Relaxed surfaces of BaCaIr4 (P-3m1)

Miller indices refer to the conventional cell with roughly a = 5.4 Å, c = 9.1 Å. A slab's termination, or an adsorbate's site, needn't be the most stable one. Unless it was free, the lattice is the bulk crystal's, which may come from another functional.

A (0001) slab with BaCaIr3 beyond the crystal's formula (Ba4Ca4Ir15), relaxed in r2SCAN:
23
Lattice="5.4115 0 0 -2.7057 4.6865 0 0 0 32.5781" pbc="T T F"
Ba 0 3.124 7.793
Ir 1.388 0.801 9.716
Ir 4.024 0.801 9.716
Ir 2.706 3.084 9.716
Ca 0 3.124 11.196
Ir 0 0 11.791
Ca 2.706 1.562 12.379
Ir 0 1.584 13.927
Ir -1.334 3.894 13.927
Ir 1.334 3.894 13.927
Ba 2.706 1.562 15.687
Ir 0 0 16.289
Ba 0 3.124 16.891
Ir 1.372 0.792 18.651
Ir 4.04 0.792 18.651
Ir 2.706 3.102 18.651
Ca 0 3.124 20.2
Ir 0 0 20.787
Ca 2.706 1.562 21.382
Ir 0 1.602 22.862
Ir -1.318 3.885 22.862
Ir 1.318 3.885 22.862
Ba 2.706 1.562 24.786

A (0001) slab with Ba3CaIr3 beyond the crystal's formula (Ba6Ca4Ir15), relaxed in r2SCAN:
25
Lattice="5.4115 0 0 -2.7057 4.6865 0 0 0 33.7831" pbc="T T F"
Ba 0 0 7.443
Ba 0 3.124 8.632
Ir 1.4 0.808 10.295
Ir 4.011 0.808 10.295
Ir 2.706 3.07 10.295
Ca 0 3.124 11.857
Ir 0 0 12.363
Ca 2.706 1.562 13.007
Ir 0 1.586 14.529
Ir -1.333 3.894 14.529
Ir 1.333 3.894 14.529
Ba 2.706 1.562 16.297
Ir 0 0 16.892
Ba 0 3.124 17.486
Ir 1.373 0.793 19.254
Ir 4.038 0.793 19.254
Ir 2.706 3.101 19.254
Ca 0 3.124 20.776
Ir 0 0 21.42
Ca 2.706 1.562 21.926
Ir 0 1.617 23.488
Ir -1.306 3.878 23.488
Ir 1.306 3.878 23.488
Ba 2.706 1.562 25.151
Ba 0 0 26.34
